Relaxed structures from a DFT study of these cases:
- solid Cu2(C6H10)2(C2O4) (C6H10 has SMILES CCC#CCC, C2O4 has SMILES O=C([O-])C(=O)[O-]); molecular crystal, 2 formula units per primitive cell
- gaseous Cu2(C6H10)2(C2O4) (C6H10 has SMILES CCC#CCC, C2O4 has SMILES O=C([O-])C(=O)[O-]); 2 formula units per primitive cell

They can include metastable forms, forms that only their symmetry keeps from distorting, and reference structures, such as a clean host or a free molecule. Many lattices were held, and may come from another functional.

The crystal (Cu2(C6H10)2(C2O4)), relaxed in rev-vdW-DF2 with the lattice free:
{"group": "P2_1/c", "cell": {"a": 9.081, "b": 5.539, "c": 15.566, "beta": 107.01}, "sites": [["C", "4e", 0.003, 0.5736, 0.1176], ["C", "4e", 0.0954, 0.2155, 0.9322], ["C", "4e", 0.2163, 0.1476, 0.8911], ["C", "4e", 0.2625, 0.05, 0.2149], ["C", "4e", 0.2987, 0.1528, 0.8385], ["C", "4e", 0.3549, 0.2328, 0.7635], ["C", "4e", 0.4474, 0.0013, 0.5312], ["Cu", "4e", 0.3645, 0.6122, 0.4229], ["H", "4e", 0.0221, 0.057, 0.9327], ["H", "4e", 0.048, 0.6119, 0.19], ["H", "4e", 0.0663, 0.5929, 0.891], ["H", "4e", 0.1016, 0.5444, 0.0912], ["H", "4e", 0.1388, 0.0931, 0.1925], ["H", "4e", 0.1502, 0.2375, 0.5034], ["H", "4e", 0.279, 0.6075, 0.76], ["H", "4e", 0.2997, 0.0014, 0.1557], ["H", "4e", 0.3474, 0.0827, 0.7158], ["H", "4e", 0.4784, 0.2219, 0.2893], ["O", "4e", 0.349, 0.6671, 0.0215], ["O", "4e", 0.4669, 0.1721, 0.5878]]}

A free molecule (14 C, 2 Cu, 20 H and 4 O atoms), relaxed in rev-vdW-DF2:
40
pbc="F F F"
H -3.917 4.932 -3.993
H -2.643 4.22 -5.017
H -2.233 5.5 -3.851
H 1.972 4.515 -5.673
H 0.687 5.283 -4.704
H 0.278 3.988 -5.855
H 3.873 -5.024 4.019
H 2.614 -4.275 5.036
H 2.172 -5.535 3.86
H -2.031 -4.466 5.621
H -0.777 -5.266 4.638
H -0.316 -4.023 5.827
H -2.857 3.944 -1.94
H -3.266 2.681 -3.09
H 1.626 2.342 -4.462
H 2.028 3.62 -3.326
H 2.865 -3.991 1.963
H 3.3 -2.747 3.124
H -1.578 -2.279 4.473
H -2.03 -3.506 3.3
O -1.423 0.904 -0.433
O 1.172 0.684 -1.156
O -1.109 -0.659 1.17
O 1.484 -0.883 0.445
C -0.715 0.075 0.215
C 0.777 -0.052 -0.202
C -1.202 3.093 -2.937
C 0.009 3.007 -3.278
C 1.226 -3.097 2.948
C 0.015 -2.982 3.281
C -2.864 4.615 -4.015
C 1.033 4.331 -5.131
C 2.831 -4.672 4.034
C -1.08 -4.31 5.09
C -2.604 3.551 -2.939
C 1.248 3.283 -4.029
C 2.614 -3.595 2.962
C -1.24 -3.225 4.016
Cu -0.326 1.792 -1.819
Cu 0.386 -1.773 1.828

A free molecule (14 C, 2 Cu, 20 H and 4 O atoms), relaxed in rev-vdW-DF2:
40
pbc="F F F"
H -4.192 2.616 3.651
H -4.604 1.187 2.668
H -3.054 2.027 2.406
H -3.717 -3.487 1.898
H -2.764 -4.906 2.408
H -1.988 -3.594 1.478
H 1.82 -2.122 -3.368
H 1.662 -1.415 -4.995
H 2.832 -2.73 -4.708
H 3.061 4.956 -2.203
H 2.322 3.649 -1.237
H 4.048 3.569 -1.673
H -2.304 1.374 4.72
H -3.836 0.528 4.999
H -3.094 -3.36 4.359
H -1.382 -3.471 3.919
H 4.04 -0.532 -4.825
H 4.175 -1.247 -3.209
H 3.404 3.375 -4.124
H 1.694 3.46 -3.668
O -0.22 -1.564 0.823
O -0.725 1.06 1.236
O 1.12 -1.032 -0.919
O 0.607 1.592 -0.512
C 0.343 -0.74 0.04
C 0.05 0.768 0.275
C -2.545 -0.419 3.638
C -2.312 -1.64 3.438
C 2.917 0.439 -3.337
C 2.665 1.66 -3.159
C -3.781 1.717 3.17
C -2.731 -3.817 2.257
C 2.376 -1.83 -4.269
C 3.052 3.87 -2.028
C -3.111 0.814 4.216
C -2.364 -3.109 3.569
C 3.461 -0.801 -3.922
C 2.687 3.126 -3.32
Cu -1.332 -0.593 2.144
Cu 1.717 0.621 -1.835
